Relaxed crystal structures

DyBiO3 (R3c), relaxed in r2SCAN:
{"group": "R3c", "cell": {"a": 6.051, "c": 14.973}, "sites": [["Dy", "6a", 0, 0, 0], ["Bi", "6a", 0, 0, 0.2127], ["O", "18b", 0.0457, 0.2902, 0.112]]}

DyBiOS2 (P4/nmm), relaxed in r2SCAN:
{"group": "P4/nmm", "origin": 2, "cell": {"a": 3.907, "c": 14.072}, "sites": [["Dy", "2c", 0.25, 0.25, 0.0788], ["Bi", "2c", 0.25, 0.25, 0.6386], ["O", "2a", 0.75, 0.25, 0], ["S", "2c", 0.25, 0.25, 0.3929], ["S", "2c", 0.25, 0.25, 0.8173]]}

DySbOS2 (Pmn21), relaxed in r2SCAN:
{"group": "Pmn2_1", "cell": {"a": 3.848, "b": 13.938, "c": 3.902}, "sites": [["Dy", "2a", 0, 0.0807, 0], ["O", "2a", 0, 0.0006, 0.5003], ["Sb", "2a", 0, 0.6428, 0.0061], ["S", "2a", 0, 0.3803, -0.0664], ["S", "2a", 0, 0.8157, 0.0003]]}

Pb2DyNbO6 (R3), relaxed in r2SCAN:
{"group": "R3", "cell": {"a": 5.92, "c": 14.557}, "sites": [["Dy", "3a", 0, 0, 0.012], ["Nb", "3a", 0, 0, 0.5101], ["Pb", "3a", 0, 0, 0.2875], ["Pb", "3a", 0, 0, 0.7785], ["O", "9b", 0.4515, -0.0071, 0.2403], ["O", "9b", 0.5848, 0.0389, 0.7473]]}

Pb2DySbO6 (R3), relaxed in r2SCAN:
{"group": "R3", "cell": {"a": 5.893, "c": 14.537}, "sites": [["Dy", "3a", 0, 0, 0.009], ["Sb", "3a", 0, 0, 0.5043], ["Pb", "3a", 0, 0, 0.2791], ["Pb", "3a", 0, 0, 0.7782], ["O", "9b", 0.4469, -0.007, 0.2417], ["O", "9b", 0.573, 0.0344, 0.7505]]}

Pb2DySbO6 (R-3), relaxed in r2SCAN:
{"group": "R-3", "cell": {"a": 5.953, "c": 14.087}, "sites": [["Pb", "6c", 0, 0, 0.2649], ["Dy", "3a", 0, 0, 0], ["Sb", "3b", 0, 0, 0.5], ["O", "18f", 0.0327, 0.452, 0.2512]]}

Pb2DyTaO6 (R3), relaxed in r2SCAN:
{"group": "R3", "cell": {"a": 5.915, "c": 14.553}, "sites": [["Dy", "3a", 0, 0, 0.011], ["Ta", "3a", 0, 0, 0.5083], ["Pb", "3a", 0, 0, 0.2855], ["Pb", "3a", 0, 0, 0.7787], ["O", "9b", 0.4501, -0.0072, 0.2404], ["O", "9b", 0.5822, 0.0386, 0.748]]}

Pb2DyTaO6 (R3), relaxed in PBEsol:
{"group": "R3", "cell": {"a": 5.889, "c": 14.436}, "sites": [["Dy", "3a", 0, 0, 0.011], ["Ta", "3a", 0, 0, 0.5086], ["Pb", "3a", 0, 0, 0.2831], ["Pb", "3a", 0, 0, 0.7766], ["O", "9b", 0.442, -0.0078, 0.2418], ["O", "9b", 0.5884, 0.0382, 0.7486]]}

LiDyIn2Cl6 (R3), relaxed in r2SCAN:
{"group": "R3", "cell": {"a": 7.286, "c": 17.77}, "sites": [["Dy", "3a", 0, 0, 0.004], ["Li", "3a", 0, 0, 0.5077], ["In", "3a", 0, 0, 0.2786], ["In", "3a", 0, 0, 0.7754], ["Cl", "9b", 0.4485, 0.0056, 0.2477], ["Cl", "9b", 0.5578, 0.0101, 0.7501]]}

LiDyIn2F6 (R3m), relaxed in r2SCAN:
{"group": "R3m", "cell": {"a": 6.149, "c": 14.391}, "sites": [["Li", "3a", 0, 0, 0], ["Dy", "3a", 0, 0, 0.4956], ["In", "3a", 0, 0, 0.2297], ["In", "3a", 0, 0, 0.7301], ["F", "9b", 0.1488, 0.8512, 0.0997], ["F", "9b", 0.1533, 0.8467, 0.5997]]}

DySbOSe2 (Pmn21), relaxed in r2SCAN:
{"group": "Pmn2_1", "cell": {"a": 3.948, "b": 14.581, "c": 3.982}, "sites": [["Dy", "2a", 0, 0.0747, 0], ["O", "2a", 0, 0.0003, 0.5], ["Sb", "2a", 0, 0.6439, -0.0083], ["Se", "2a", 0, 0.3888, -0.0667], ["Se", "2a", 0, 0.819, 0.0002]]}

Pb2DyTaO6 (Pnma), relaxed in r2SCAN:
{"group": "Pnma", "cell": {"a": 12.075, "b": 8.28, "c": 6}, "sites": [["Pb", "8d", 0.1516, 0.0107, 0.8072], ["Dy", "4c", 0.3885, 0.25, 0.755], ["Ta", "4c", 0.1233, 0.25, 0.2567], ["O", "8d", 0.1476, 0.4866, 0.2149], ["O", "4c", 0.0113, 0.25, 0.0224], ["O", "4c", 0.024, 0.25, 0.4965], ["O", "4c", 0.2342, 0.25, -0.04], ["O", "4c", 0.2617, 0.25, 0.444]]}

Pb2DyTaO6 (C2/c), relaxed in r2SCAN:
{"group": "C2/c", "cell": {"a": 10.215, "b": 5.854, "c": 10.208, "beta": 108.37}, "sites": [["Ta", "4c", 0.25, 0.25, 0], ["Dy", "4e", 0, 0.25, 0.25], ["Pb", "8f", 0.3677, 0.2854, 0.3739], ["O", "8f", 0.3488, 0.4607, 0.1528], ["O", "8f", 0.3417, -0.018, 0.1141], ["O", "8f", 0.0972, 0.2021, 0.0811]]}

Pb2DyTaO6 (Imm2), relaxed in r2SCAN:
{"group": "Imm2", "cell": {"a": 7.684, "b": 7.552, "c": 10.868}, "sites": [["Ta", "4d", 0, 0.2559, 0], ["Dy", "4c", 0.2441, 0, 0.2378], ["Pb", "4d", 0, 0.2354, 0.516], ["Pb", "4c", 0.2972, 0, 0.7558], ["O", "2a", 0, 0, 1.0397], ["O", "2b", 0, 0.5, 0.0543], ["O", "2a", 0, 0, 0.3276], ["O", "2b", 0, 0.5, 0.6153], ["O", "8e", 0.2146, 0.26, 0.1298], ["O", "8e", 0.175, 0.2742, 0.8778]]}

Pb2DyTaO6 (C2), relaxed in PBEsol:
{"group": "C2", "cell": {"a": 19.656, "b": 5.879, "c": 8.224, "beta": 114.61}, "sites": [["Pb", "4c", 0.0041, 0, 0.2547], ["Pb", "4c", 0.1673, 0.5846, 0.9235], ["Pb", "4c", 0.1678, 0.6017, 0.4094], ["Dy", "2a", 0, 0.5352, 0], ["Dy", "4c", 0.165, 0.0615, 0.6669], ["Ta", "2b", 0, 0.5455, 0.5], ["Ta", "4c", 0.168, 0.0542, 0.1697], ["O", "4c", 0.027, 0.5971, 0.762], ["O", "4c", 0.075, 0.8074, 0.5234], ["O", "4c", 0.0794, 0.3306, 0.5489], ["O", "4c", 0.0812, 0.8248, 0.1341], ["O", "4c", 0.098, 0.3008, 0.1191], ["O", "4c", 0.1492, 0.991, 0.9165], ["O", "4c", 0.19, 0.0212, 0.4269], ["O", "4c", 0.2291, 0.7533, 0.2106], ["O", "4c", 0.2436, 0.74, 0.7743]]}
